Relaxed crystal structures

TiVP4 (Cm), relaxed in r2SCAN:
{"group": "Cm", "cell": {"a": 8.539, "b": 3.122, "c": 7.443, "beta": 118.97}, "sites": [["Ti", "2a", 0.16, 0, 0.204], ["V", "2a", 0.8468, 0, 0.8034], ["P", "2a", 0.3887, 0, 0.0792], ["P", "2a", 0.6086, 0, 0.9079], ["P", "2a", 0.1484, 0, 0.5423], ["P", "2a", 0.8678, 0, 0.4876]]}
